Relaxed structures: Fm-3m Au(111) on Pmc21 ScAlN2(110) [wurtzite (10-10)]

14 cells of Au(111) on 3 of ScAlN2(110), with [1-21] along [001]; the film is strained by +0.0% and −2.0% in the plane and +1.4% along its normal. The learned potential PET-MAD placed the film on the substrate, for up to three pairs of terminations. DFT then relaxed up to 6 Å on each side of the interface, with the rest of the substrate held and the rest of the film rigid, and the same atoms of each slab alone.

The interface (Al42Au70N84Sc42), relaxed in r2SCAN+rVV10:
238
Lattice="4.9339 0 0 0 20.3531 0 0 0 44.8" pbc="T T F"
Sc 2.516 4.677 7.182
Sc 2.516 11.462 7.182
Sc 2.516 18.246 7.182
N 4.404 1.122 7.299
N 4.497 4.73 7.341
N 4.404 7.907 7.299
N 4.497 11.514 7.341
N 4.404 14.691 7.299
N 4.497 18.299 7.341
Al 2.668 1.223 7.664
Al 2.668 8.007 7.664
Al 2.668 14.791 7.664
Al 0.035 6.357 8.148
N 1.935 6.409 8.115
Al 0.035 13.141 8.148
N 1.935 13.193 8.115
Al 0.035 19.926 8.148
N 1.935 19.978 8.115
Sc 4.923 2.88 8.172
Sc 4.923 9.665 8.172
Sc 4.923 16.449 8.172
N 2.164 2.896 8.277
N 2.164 9.681 8.277
N 2.164 16.465 8.277
Sc 2.455 6.294 10.142
N 4.607 6.376 10.111
Sc 2.455 13.078 10.142
N 4.607 13.16 10.111
Sc 2.455 19.862 10.142
N 4.607 19.945 10.111
N 4.436 2.753 10.2
Al 2.566 2.873 10.194
N 4.436 9.538 10.2
Al 2.566 9.657 10.194
N 4.436 16.322 10.2
Al 2.566 16.442 10.194
N 1.969 1.298 11.005
N 1.969 8.082 11.005
N 1.969 14.866 11.005
Al 0.078 1.21 11.074
Sc 4.924 4.517 11.117
Al 0.078 7.995 11.074
Sc 4.924 11.301 11.117
Al 0.078 14.779 11.074
Sc 4.924 18.085 11.117
N 2.157 4.477 11.162
N 2.157 11.261 11.162
N 2.157 18.046 11.162
Sc 2.464 1.184 13.002
N 4.626 1.225 12.979
Al 2.559 4.495 13.047
Sc 2.464 7.968 13.002
N 4.626 8.01 12.979
Al 2.559 11.279 13.047
Sc 2.464 14.752 13.002
N 4.626 14.794 12.979
Al 2.559 18.064 13.047
N 4.437 4.391 13.106
N 4.437 11.176 13.106
N 4.437 17.96 13.106
N 1.97 2.951 13.915
N 1.97 9.735 13.915
N 1.97 16.519 13.915
Al 0.092 2.847 13.973
N 2.159 6.117 14.042
Sc 4.931 6.158 14.018
Al 0.092 9.631 13.973
N 2.159 12.901 14.042
Sc 4.931 12.943 14.018
Al 0.092 16.416 13.973
N 2.159 19.685 14.042
Sc 4.931 19.727 14.018
Sc 2.464 2.81 15.898
N 4.626 2.852 15.875
Al 2.559 6.121 15.944
Sc 2.464 9.594 15.898
N 4.626 9.636 15.875
Al 2.559 12.906 15.944
Sc 2.464 16.379 15.898
N 4.626 16.42 15.875
Al 2.559 19.69 15.944
N 4.437 6.018 16.002
N 4.437 12.802 16.002
N 4.437 19.587 16.002
N 1.97 4.577 16.811
N 1.97 11.361 16.811
N 1.97 18.146 16.811
N 2.159 0.959 16.938
Sc 4.931 1 16.915
Al 0.092 4.473 16.869
N 2.159 7.743 16.938
Sc 4.931 7.785 16.915
Al 0.092 11.258 16.869
N 2.159 14.527 16.938
Sc 4.931 14.569 16.915
Al 0.092 18.042 16.869
Al 2.559 0.963 18.84
Sc 2.464 4.436 18.795
N 4.626 4.478 18.771
Al 2.559 7.748 18.84
Sc 2.464 11.221 18.795
N 4.626 11.263 18.771
Al 2.559 14.532 18.84
Sc 2.464 18.005 18.795
N 4.626 18.047 18.771
N 4.437 0.86 18.898
N 4.437 7.644 18.898
N 4.437 14.429 18.898
N 1.97 6.203 19.707
N 1.97 12.988 19.707
N 1.97 19.772 19.707
N 2.159 2.585 19.834
Sc 4.931 2.627 19.811
Al 0.092 6.1 19.765
N 2.159 9.37 19.834
Sc 4.931 9.411 19.811
Al 0.092 12.884 19.765
N 2.159 16.154 19.834
Sc 4.931 16.195 19.811
Al 0.092 19.669 19.765
Al 2.556 2.579 21.726
Sc 2.452 6.082 21.714
N 4.623 6.116 21.667
Al 2.557 9.381 21.738
Sc 2.455 12.874 21.7
N 4.619 12.91 21.657
Al 2.554 16.176 21.729
Sc 2.454 19.631 21.698
N 4.618 19.665 21.66
N 4.44 2.491 21.787
N 4.442 9.295 21.793
N 4.437 16.095 21.787
Al 0.092 0.933 22.631
N 1.97 1.039 22.604
Al 0.097 7.741 22.649
N 1.979 7.85 22.637
Al 0.093 14.535 22.623
N 1.967 14.643 22.6
N 2.143 4.189 22.685
Sc 4.928 4.269 22.678
N 2.144 11.007 22.69
Sc 4.926 11.076 22.685
N 2.139 17.778 22.73
Sc 4.919 17.847 22.72
N 4.603 0.924 24.52
N 4.613 7.755 24.54
N 4.6 14.559 24.5
Sc 2.445 0.909 24.613
Al 2.53 4.211 24.593
Al 2.53 11.067 24.597
Sc 2.446 14.564 24.608
Al 2.521 17.808 24.642
N 4.406 4.141 24.665
Sc 2.442 7.749 24.666
N 4.404 10.992 24.676
N 4.395 17.731 24.72
Al 0.091 2.558 25.376
N 2.052 5.836 25.376
Al 0.092 9.403 25.386
N 2.045 12.709 25.38
Al 0.081 16.147 25.446
N 1.921 2.676 25.483
N 1.923 9.571 25.52
N 2.043 19.418 25.464
Sc 0.001 5.921 25.583
Sc 4.912 12.777 25.594
N 1.909 16.311 25.555
Sc 4.909 19.503 25.653
Au 2.1 2.043 27.676
Au 2.046 4.906 27.738
Au 2.029 10.421 27.695
Au 2.104 13.298 27.674
Au 2.157 19.385 27.743
Au 4.557 14.883 27.832
Au 2.132 16.333 27.761
Au 4.526 3.403 27.877
Au 4.467 9.066 27.897
Au 4.551 0.561 28.028
Au 2 7.655 28.016
Au 4.58 17.81 28.009
Au 4.5 11.904 28.147
Au 4.463 6.259 28.2
Au 1.319 14.947 30.214
Au 1.349 0.392 30.255
Au 1.286 3.276 30.253
Au 1.231 9.178 30.345
Au 1.343 12.068 30.296
Au 3.766 13.527 30.343
Au 3.76 16.375 30.329
Au 1.35 17.843 30.279
Au 3.782 19.301 30.321
Au 3.737 1.867 30.37
Au 3.717 4.704 30.384
Au 1.294 6.172 30.408
Au 3.707 7.707 30.437
Au 3.693 10.555 30.397
Au 2.965 0.399 32.736
Au 0.498 1.853 32.736
Au 2.965 3.307 32.736
Au 0.498 4.761 32.736
Au 2.965 6.214 32.736
Au 0.498 7.668 32.736
Au 2.965 9.122 32.736
Au 0.498 10.576 32.736
Au 2.965 12.03 32.736
Au 0.498 13.483 32.736
Au 2.965 14.937 32.736
Au 0.498 16.391 32.736
Au 2.965 17.845 32.736
Au 0.498 19.299 32.736
Au 4.615 0.394 35.145
Au 2.148 1.848 35.145
Au 4.615 3.302 35.145
Au 2.148 4.756 35.145
Au 4.615 6.209 35.145
Au 2.148 7.663 35.145
Au 4.615 9.117 35.145
Au 2.148 10.571 35.145
Au 4.615 12.024 35.145
Au 2.148 13.478 35.145
Au 4.615 14.932 35.145
Au 2.148 16.386 35.145
Au 4.615 17.84 35.145
Au 2.148 19.293 35.145
Au 1.33 0.395 37.614
Au 3.797 1.849 37.614
Au 1.33 3.303 37.614
Au 3.797 4.756 37.614
Au 1.33 6.21 37.614
Au 3.797 7.664 37.614
Au 1.33 9.118 37.614
Au 3.797 10.572 37.614
Au 1.33 12.025 37.614
Au 3.797 13.479 37.614
Au 1.33 14.933 37.614
Au 3.797 16.387 37.614
Au 1.33 17.841 37.614
Au 3.797 19.294 37.614

The strained slab of Fm-3m Au(111) alone (Au70), relaxed in r2SCAN+rVV10:
70
Lattice="4.9339 0 0 0 20.3531 0 0 0 23.04" pbc="T T F"
Au 4.492 0.409 6.72
Au 2.025 1.862 6.72
Au 4.492 3.316 6.72
Au 2.025 4.77 6.72
Au 4.492 6.224 6.72
Au 2.025 7.678 6.72
Au 4.492 9.132 6.72
Au 2.026 10.585 6.72
Au 4.493 12.039 6.72
Au 2.026 13.493 6.72
Au 4.492 14.947 6.72
Au 2.025 16.4 6.72
Au 4.492 17.854 6.721
Au 2.025 19.308 6.72
Au 1.242 0.405 9.146
Au 3.709 1.859 9.146
Au 1.242 3.312 9.146
Au 3.709 4.766 9.146
Au 1.242 6.22 9.146
Au 3.709 7.673 9.146
Au 1.242 9.127 9.146
Au 3.709 10.581 9.146
Au 1.242 12.035 9.146
Au 3.709 13.489 9.146
Au 1.242 14.942 9.146
Au 3.709 16.396 9.146
Au 1.243 17.85 9.146
Au 3.709 19.304 9.146
Au 2.928 0.4 11.524
Au 0.461 1.854 11.524
Au 2.928 3.308 11.524
Au 0.461 4.761 11.524
Au 2.928 6.215 11.524
Au 0.461 7.669 11.524
Au 2.928 9.123 11.524
Au 0.461 10.577 11.524
Au 2.928 12.031 11.524
Au 0.461 13.484 11.524
Au 2.928 14.938 11.524
Au 0.461 16.392 11.524
Au 2.928 17.846 11.524
Au 0.461 19.299 11.524
Au 4.578 0.395 13.933
Au 2.111 1.849 13.933
Au 4.578 3.303 13.933
Au 2.111 4.756 13.933
Au 4.578 6.21 13.933
Au 2.111 7.664 13.933
Au 4.578 9.118 13.933
Au 2.111 10.572 13.933
Au 4.578 12.025 13.933
Au 2.111 13.479 13.933
Au 4.578 14.933 13.933
Au 2.111 16.387 13.933
Au 4.578 17.84 13.933
Au 2.111 19.294 13.933
Au 1.294 0.396 16.402
Au 3.761 1.85 16.402
Au 1.294 3.304 16.402
Au 3.761 4.757 16.402
Au 1.294 6.211 16.402
Au 3.761 7.665 16.402
Au 1.294 9.119 16.402
Au 3.761 10.573 16.402
Au 1.294 12.026 16.402
Au 3.761 13.48 16.402
Au 1.294 14.934 16.402
Au 3.761 16.388 16.402
Au 1.294 17.841 16.402
Au 3.761 19.295 16.402
